Relaxed crystal structures

NbCo2As3 (R-3m), relaxed in r2SCAN+rVV10:
{"group": "R-3m", "cell": {"a": 3.5, "c": 25.534}, "sites": [["Nb", "3a", 0, 0, 0], ["Co", "6c", 0, 0, 0.1149], ["As", "3b", 0, 0, 0.5], ["As", "6c", 0, 0, 0.2671]]}

NbCo2As3 (P-6m2), relaxed in r2SCAN+rVV10:
{"group": "P-6m2", "cell": {"a": 3.494, "c": 8.352}, "sites": [["Nb", "1a", 0, 0, 0], ["Co", "2g", 0, 0, 0.3506], ["As", "2h", "1/3", "2/3", 0.2022], ["As", "1f", "2/3", "1/3", 0.5]]}

NbCo2As3 (Pnma), relaxed in r2SCAN+rVV10:
{"group": "Pnma", "cell": {"a": 6.392, "b": 3.524, "c": 15.674}, "sites": [["Nb", "4c", 0.3844, 0.25, 0.802], ["Co", "4c", 0.7596, 0.75, 0.8514], ["Co", "4c", 0.2535, 0.25, -0.0187], ["As", "4c", 0.0864, 0.75, 0.7886], ["As", "4c", 0.4502, 0.75, 0.9292], ["As", "4c", 0.9037, 0.25, 0.9313]]}

NbCoAs2 (Pnma), relaxed in r2SCAN+rVV10:
{"group": "Pnma", "cell": {"a": 5.745, "b": 3.533, "c": 12.636}, "sites": [["Nb", "4c", 0.2324, 0.25, 0.1307], ["Co", "4c", 0.4442, 0.25, 0.9433], ["As", "4c", -0.0343, 0.25, 0.7336], ["As", "4c", 0.8058, 0.25, 1.0397]]}

NbCo2As3 (Pmn21), relaxed in r2SCAN+rVV10:
{"group": "Pmn2_1", "cell": {"a": 3.444, "b": 51.582, "c": 5.911}, "sites": [["Nb", "2a", 0, 0.0334, 0], ["Nb", "2a", 0, 0.1003, 0], ["Nb", "2a", 0, 0.1676, -0.0031], ["Nb", "2a", 0, 0.8325, 0.0027], ["Nb", "2a", 0, 0.8997, 0], ["Nb", "2a", 0, 0.9666, 0], ["Co", "2a", 0, 0.2254, 0.0147], ["Co", "2a", 0, 0.2747, 0.965], ["Co", "2a", 0, 0.3243, 0.0431], ["Co", "2a", 0, 0.3745, 0.9542], ["Co", "2a", 0, 0.4246, 0.0428], ["Co", "2a", 0, 0.4748, 0.9551], ["Co", "2a", 0, 0.5249, 0.0426], ["Co", "2a", 0, 0.5751, 0.9552], ["Co", "2a", 0, 0.6254, 0.0428], ["Co", "2a", 0, 0.6756, 0.9539], ["Co", "2a", 0, 0.7253, 0.0383], ["Co", "2a", 0, 0.7748, 0.9808], ["As", "2a", 0, 0, 0.3344], ["As", "2a", 0, 0.0669, 0.3343], ["As", "2a", 0, 0.1337, 0.3337], ["As", "2a", 0, 0.1988, 0.333], ["As", "2a", 0, 0.2455, 0.6671], ["As", "2a", 0, 0.2947, 0.3327], ["As", "2a", 0, 0.3447, 0.6644], ["As", "2a", 0, 0.395, 0.3336], ["As", "2a", 0, 0.4452, 0.6639], ["As", "2a", 0, 0.4954, 0.3336], ["As", "2a", 0, 0.5456, 0.664], ["As", "2a", 0, 0.5958, 0.3335], ["As", "2a", 0, 0.6459, 0.6638], ["As", "2a", 0, 0.6965, 0.3358], ["As", "2a", 0, 0.7484, 0.6626], ["As", "2a", 0, 0.7991, 0.3341], ["As", "2a", 0, 0.8664, 0.3349], ["As", "2a", 0, 0.9332, 0.3343]]}

NbCo2As3 (Pnma), relaxed in r2SCAN+rVV10:
{"group": "Pnma", "cell": {"a": 5.688, "b": 3.462, "c": 17.929}, "sites": [["Nb", "4c", 0.0021, 0.25, 0.0837], ["Co", "4c", 0.0024, 0.25, 0.4115], ["Co", "4c", -0.0072, 0.25, 0.7697], ["As", "4c", 0.2881, 0.25, 0.2006], ["As", "4c", 0.2043, 0.25, 0.5268], ["As", "4c", 0.2987, 0.25, 0.8542]]}

NbCoAs2 (P63/mmc), relaxed in r2SCAN+rVV10:
{"group": "P6_3/mmc", "cell": {"a": 3.492, "c": 11.676}, "sites": [["Nb", "2b", 0, 0, 0.25], ["Co", "2a", 0, 0, 0], ["As", "4f", "1/3", "2/3", 0.1044]]}

NbCo2As3 (C2/m), relaxed in r2SCAN+rVV10:
{"group": "C2/m", "cell": {"a": 13.2, "b": 3.511, "c": 7.922, "beta": 101.83}, "sites": [["Nb", "4i", 0.387, 0, 0.9144], ["Co", "4i", 0.7902, 0, 0.386], ["Co", "4i", 0.4421, 0, 0.3222], ["As", "4i", 0.9745, 0, 0.1598], ["As", "4i", 0.7326, 0, 0.8379], ["As", "4i", 0.6274, 0, 0.4379]]}

NbCo2As3 (P21/c), relaxed in r2SCAN+rVV10:
{"group": "P2_1/c", "cell": {"a": 6.673, "b": 6.2, "c": 8.957, "beta": 99.09}, "sites": [["Nb", "4e", 0.2348, 0.1831, 0.2471], ["Co", "4e", 0.0736, 0.7026, 0.5686], ["Co", "4e", 0.4328, 0.7037, 0.9214], ["As", "4e", 0.1388, 0.5834, 0.3236], ["As", "4e", 0.2169, 0.0607, 0.5176], ["As", "4e", 0.437, 0.5976, 0.6479]]}

NbCo2As3 (C2/m), relaxed in r2SCAN+rVV10:
{"group": "C2/m", "cell": {"a": 12.921, "b": 3.434, "c": 10.396, "beta": 128.57}, "sites": [["Nb", "4i", 0.4472, 0, 0.0973], ["Co", "4i", 0.3776, 0, 0.3299], ["Co", "4i", 0.756, 0, 0.3968], ["As", "4i", 0.1339, 0, 0.158], ["As", "4i", 0.8166, 0, 0.1465], ["As", "4i", 0.5985, 0, 0.4326]]}

Nb2Co3As6 (C2/m), relaxed in r2SCAN+rVV10:
{"group": "C2/m", "cell": {"a": 12.942, "b": 3.476, "c": 9.311, "beta": 125.88}, "sites": [["Nb", "4i", 0.4351, 0, 0.0937], ["Co", "2c", 0, 0, 0.5], ["Co", "4i", 0.7565, 0, 0.3585], ["As", "4i", 0.1169, 0, 0.1627], ["As", "4i", 0.8242, 0, 0.1736], ["As", "4i", 0.6093, 0, 0.452]]}

NbCo2As3 (P-6m2), no spin, relaxed in r2SCAN+rVV10:
{"group": "P-6m2", "cell": {"a": 3.488, "c": 50.373}, "sites": [["Nb", "2g", 0, 0, 0.0338], ["Nb", "2g", 0, 0, 0.1013], ["Nb", "2g", 0, 0, 0.1693], ["Co", "2g", 0, 0, 0.2271], ["Co", "2g", 0, 0, 0.2767], ["Co", "2g", 0, 0, 0.3263], ["Co", "2g", 0, 0, 0.3759], ["Co", "2g", 0, 0, 0.4256], ["Co", "2g", 0, 0, 0.4752], ["As", "1c", "1/3", "2/3", 0], ["As", "2h", "1/3", "2/3", 0.0676], ["As", "2h", "1/3", "2/3", 0.1351], ["As", "2h", "1/3", "2/3", 0.2022], ["As", "2i", "2/3", "1/3", 0.251], ["As", "2h", "1/3", "2/3", 0.3013], ["As", "2i", "2/3", "1/3", 0.3512], ["As", "2h", "1/3", "2/3", 0.4008], ["As", "2i", "2/3", "1/3", 0.4504], ["As", "1d", "1/3", "2/3", 0.5]]}

NbCo2As3 (Pmn21), relaxed in r2SCAN+rVV10:
{"group": "Pmn2_1", "cell": {"a": 3.452, "b": 34.233, "c": 5.936}, "sites": [["Nb", "2a", 0, 0.0503, 0], ["Nb", "2a", 0, 0.1514, 0.0028], ["Nb", "2a", 0, 0.8487, 0.9974], ["Nb", "2a", 0, 0.9497, 0], ["Co", "2a", 0, 0.2383, 0.9861], ["Co", "2a", 0, 0.3123, 0.0329], ["Co", "2a", 0, 0.3867, 0.9579], ["Co", "2a", 0, 0.4621, 0.0441], ["Co", "2a", 0, 0.5376, 0.9578], ["Co", "2a", 0, 0.6131, 0.0447], ["Co", "2a", 0, 0.6877, 0.9625], ["Co", "2a", 0, 0.7621, 0.0174], ["As", "2a", 0, 0, 0.6659], ["As", "2a", 0, 0.1004, 0.6664], ["As", "2a", 0, 0.1984, 0.6671], ["As", "2a", 0, 0.2687, 0.3325], ["As", "2a", 0, 0.3425, 0.6671], ["As", "2a", 0, 0.4177, 0.3352], ["As", "2a", 0, 0.4931, 0.6665], ["As", "2a", 0, 0.5685, 0.3357], ["As", "2a", 0, 0.6445, 0.6641], ["As", "2a", 0, 0.7226, 0.3368], ["As", "2a", 0, 0.7986, 0.666], ["As", "2a", 0, 0.8997, 0.6653]]}

NbCo2As3 (P-6m2), no spin, relaxed in r2SCAN+rVV10:
{"group": "P-6m2", "cell": {"a": 3.489, "c": 25.169}, "sites": [["Nb", "1a", 0, 0, 0], ["Nb", "2g", 0, 0, 0.1361], ["Co", "2g", 0, 0, 0.2518], ["Co", "2g", 0, 0, 0.3511], ["Co", "2g", 0, 0, 0.4504], ["As", "2h", "1/3", "2/3", 0.0675], ["As", "2h", "1/3", "2/3", 0.202], ["As", "2i", "2/3", "1/3", 0.2997], ["As", "2h", "1/3", "2/3", 0.4002], ["As", "1f", "2/3", "1/3", 0.5]]}
